Relaxed structures from a DFT study of N at the Σ11 (332)[1-10] symmetric tilt grain boundary in fcc Cu

They can include metastable forms and reference structures, such as a clean host or a free molecule. Learned potentials proposed many of the starting structures, and made any amorphous part.

A slab (Cu248N), relaxed in r2SCAN with the first 40 atoms held:
249
Lattice="10.1135 0 0 5.0567 11.8591 0 0 0 36.2" pbc="T T F"
Cu 3.795 3.041 16.538
Cu 6.323 3.041 16.538
Cu 8.852 3.041 16.538
Cu 11.379 3.041 16.538
Cu 2.531 0.816 16.65
Cu 5.059 0.816 16.65
Cu 7.587 0.816 16.65
Cu 10.115 0.816 16.65
Cu 6.323 10.397 17.02
Cu 8.852 10.397 17.02
Cu 11.379 10.397 17.02
Cu 13.908 10.397 17.02
Cu 3.795 6.149 17.54
Cu 6.323 6.149 17.54
Cu 8.852 6.149 17.54
Cu 11.379 6.149 17.54
Cu 5.059 8.313 17.496
Cu 7.587 8.313 17.496
Cu 10.115 8.313 17.496
Cu 12.644 8.313 17.496
Cu 1.266 0.22 18.663
Cu 3.795 0.22 18.663
Cu 6.323 0.22 18.663
Cu 8.852 0.22 18.663
Cu 2.531 2.384 18.707
Cu 5.059 2.384 18.707
Cu 7.587 2.384 18.707
Cu 10.115 2.384 18.707
Cu 3.795 4.467 19.183
Cu 6.323 4.467 19.183
Cu 8.852 4.467 19.183
Cu 11.379 4.467 19.183
Cu 5.059 6.745 19.553
Cu 7.587 6.745 19.553
Cu 10.115 6.745 19.553
Cu 12.644 6.745 19.553
Cu 6.323 8.971 19.665
Cu 8.852 8.971 19.665
Cu 11.379 8.971 19.665
Cu 13.908 8.971 19.665
N 10.116 10.825 5.554
Cu 8.768 11.651 6.431
Cu 11.462 11.652 6.431
Cu 6.296 11.59 6.515
Cu 13.933 11.59 6.516
Cu 10.115 9.372 6.668
Cu 5.058 9.45 6.8
Cu 7.56 9.445 6.808
Cu 12.67 9.445 6.807
Cu 3.796 7.304 7.152
Cu 6.32 7.304 7.153
Cu 8.845 7.285 7.154
Cu 11.385 7.285 7.154
Cu 2.534 5.154 7.505
Cu 5.058 5.157 7.506
Cu 7.581 5.154 7.505
Cu 10.114 5.153 7.505
Cu 3.792 3.011 7.855
Cu 6.324 3.011 7.855
Cu 8.851 3.019 7.858
Cu 11.379 3.02 7.858
Cu 5.058 0.898 8.248
Cu 2.517 0.908 8.255
Cu 7.599 0.909 8.255
Cu 10.115 0.918 8.271
Cu 6.327 10.576 8.703
Cu 8.856 10.582 8.669
Cu 11.374 10.582 8.669
Cu 13.904 10.576 8.703
Cu 5.059 8.39 9.04
Cu 7.59 8.388 9.034
Cu 10.116 8.402 8.991
Cu 12.641 8.389 9.034
Cu 3.796 6.216 9.397
Cu 6.321 6.216 9.396
Cu 8.85 6.213 9.398
Cu 11.38 6.213 9.399
Cu 2.533 4.048 9.761
Cu 5.059 4.045 9.757
Cu 7.586 4.048 9.761
Cu 10.116 4.049 9.763
Cu 1.267 1.915 10.189
Cu 3.797 1.905 10.17
Cu 6.322 1.905 10.171
Cu 8.853 1.915 10.189
Cu 5.061 11.645 10.593
Cu 7.595 11.644 10.59
Cu 10.117 11.644 10.59
Cu 12.64 11.644 10.59
Cu 6.327 9.472 10.935
Cu 8.858 9.473 10.916
Cu 11.378 9.474 10.916
Cu 13.91 9.472 10.935
Cu 5.061 7.298 11.287
Cu 7.59 7.297 11.285
Cu 10.118 7.303 11.273
Cu 12.645 7.298 11.285
Cu 3.798 5.124 11.657
Cu 6.324 5.124 11.656
Cu 8.854 5.125 11.659
Cu 11.381 5.125 11.659
Cu 2.535 2.974 12.068
Cu 5.059 2.974 12.067
Cu 7.583 2.974 12.067
Cu 10.116 2.978 12.08
Cu 1.268 0.857 12.523
Cu 3.796 0.859 12.527
Cu 6.322 0.859 12.527
Cu 8.849 0.856 12.523
Cu 7.589 10.543 12.848
Cu 10.115 10.544 12.846
Cu 12.642 10.542 12.848
Cu 5.059 10.544 12.853
Cu 3.792 8.377 13.186
Cu 6.322 8.378 13.186
Cu 8.851 8.38 13.178
Cu 11.376 8.38 13.178
Cu 5.058 6.207 13.545
Cu 7.586 6.208 13.545
Cu 10.115 6.21 13.543
Cu 12.643 6.207 13.546
Cu 3.794 4.03 13.949
Cu 6.321 4.03 13.949
Cu 8.848 4.03 13.951
Cu 11.382 4.03 13.95
Cu 2.529 1.955 14.469
Cu 5.059 1.955 14.471
Cu 7.588 1.955 14.469
Cu 10.116 1.953 14.467
Cu 6.325 11.603 14.768
Cu 8.852 11.603 14.766
Cu 11.38 11.603 14.766
Cu 13.908 11.603 14.767
Cu 5.059 9.426 15.109
Cu 7.588 9.426 15.109
Cu 10.115 9.425 15.109
Cu 12.643 9.426 15.109
Cu 3.795 7.3 15.438
Cu 6.324 7.3 15.439
Cu 8.853 7.302 15.436
Cu 11.38 7.301 15.436
Cu 2.531 5.069 15.779
Cu 5.058 5.07 15.776
Cu 7.586 5.07 15.778
Cu 10.115 5.069 15.774
Cu 5.059 10.999 20.428
Cu 7.587 10.999 20.427
Cu 10.116 10.999 20.427
Cu 12.644 10.998 20.427
Cu 1.266 1.371 20.764
Cu 3.794 1.371 20.763
Cu 6.323 1.371 20.764
Cu 8.851 1.371 20.764
Cu 2.529 3.498 21.094
Cu 5.057 3.499 21.094
Cu 7.586 3.498 21.094
Cu 10.114 3.498 21.094
Cu 3.794 5.676 21.437
Cu 6.322 5.676 21.437
Cu 8.85 5.676 21.436
Cu 11.379 5.676 21.437
Cu 5.057 7.886 21.736
Cu 7.585 7.885 21.735
Cu 10.114 7.885 21.736
Cu 12.642 7.885 21.736
Cu 6.321 9.959 22.257
Cu 8.85 9.959 22.257
Cu 11.378 9.959 22.258
Cu 13.906 9.959 22.258
Cu 2.528 0.277 22.658
Cu 5.056 0.278 22.657
Cu 7.584 0.278 22.658
Cu 10.112 0.278 22.658
Cu 1.263 2.449 23.016
Cu 3.791 2.449 23.016
Cu 6.32 2.449 23.015
Cu 8.848 2.449 23.016
Cu 2.528 4.617 23.353
Cu 5.056 4.617 23.354
Cu 7.584 4.617 23.352
Cu 10.113 4.617 23.352
Cu 3.793 6.791 23.681
Cu 6.321 6.791 23.68
Cu 8.849 6.79 23.68
Cu 11.378 6.791 23.68
Cu 5.058 8.906 24.141
Cu 7.586 8.905 24.14
Cu 10.115 8.905 24.141
Cu 12.643 8.905 24.14
Cu 6.324 11.055 24.548
Cu 8.852 11.055 24.548
Cu 11.38 11.055 24.548
Cu 13.909 11.055 24.549
Cu 2.531 1.368 24.916
Cu 5.06 1.369 24.915
Cu 7.588 1.369 24.916
Cu 10.116 1.369 24.916
Cu 3.796 3.544 25.268
Cu 6.324 3.544 25.268
Cu 8.852 3.545 25.267
Cu 11.381 3.545 25.267
Cu 2.532 5.72 25.612
Cu 5.06 5.72 25.614
Cu 7.588 5.72 25.612
Cu 10.117 5.72 25.612
Cu 3.795 7.841 26.036
Cu 6.323 7.841 26.036
Cu 8.851 7.84 26.036
Cu 11.38 7.841 26.036
Cu 5.058 9.982 26.448
Cu 7.586 9.981 26.448
Cu 10.115 9.982 26.448
Cu 12.643 9.982 26.448
Cu 1.264 0.289 26.81
Cu 3.792 0.29 26.81
Cu 6.321 0.29 26.81
Cu 8.849 0.289 26.811
Cu 2.528 2.461 27.165
Cu 5.057 2.461 27.165
Cu 7.586 2.461 27.165
Cu 10.114 2.462 27.165
Cu 3.792 4.645 27.503
Cu 6.321 4.645 27.503
Cu 8.849 4.645 27.503
Cu 11.377 4.645 27.503
Cu 5.056 6.836 27.965
Cu 7.584 6.835 27.965
Cu 10.112 6.835 27.965
Cu 12.641 6.835 27.965
Cu 6.32 8.95 28.353
Cu 8.848 8.95 28.352
Cu 11.377 8.95 28.353
Cu 13.905 8.95 28.353
Cu 5.055 11.095 28.704
Cu 7.584 11.095 28.703
Cu 10.112 11.094 28.704
Cu 12.64 11.095 28.704
Cu 1.263 1.381 29.056
Cu 3.791 1.382 29.056
Cu 6.32 1.381 29.056
Cu 8.848 1.381 29.056
Cu 2.527 3.518 29.407
Cu 5.055 3.519 29.407
Cu 7.584 3.519 29.407
Cu 10.112 3.519 29.407
Cu 3.791 5.634 29.709
Cu 6.319 5.634 29.709
Cu 8.848 5.634 29.708
Cu 11.376 5.634 29.708
